Relaxed crystal structures

RaBr2 (Fm-3m), relaxed in r2SCAN:
{"group": "Fm-3m", "cell": {"a": 7.908}, "sites": [["Ra", "4a", 0, 0, 0], ["Br", "8c", 0.25, 0.25, 0.25]]}
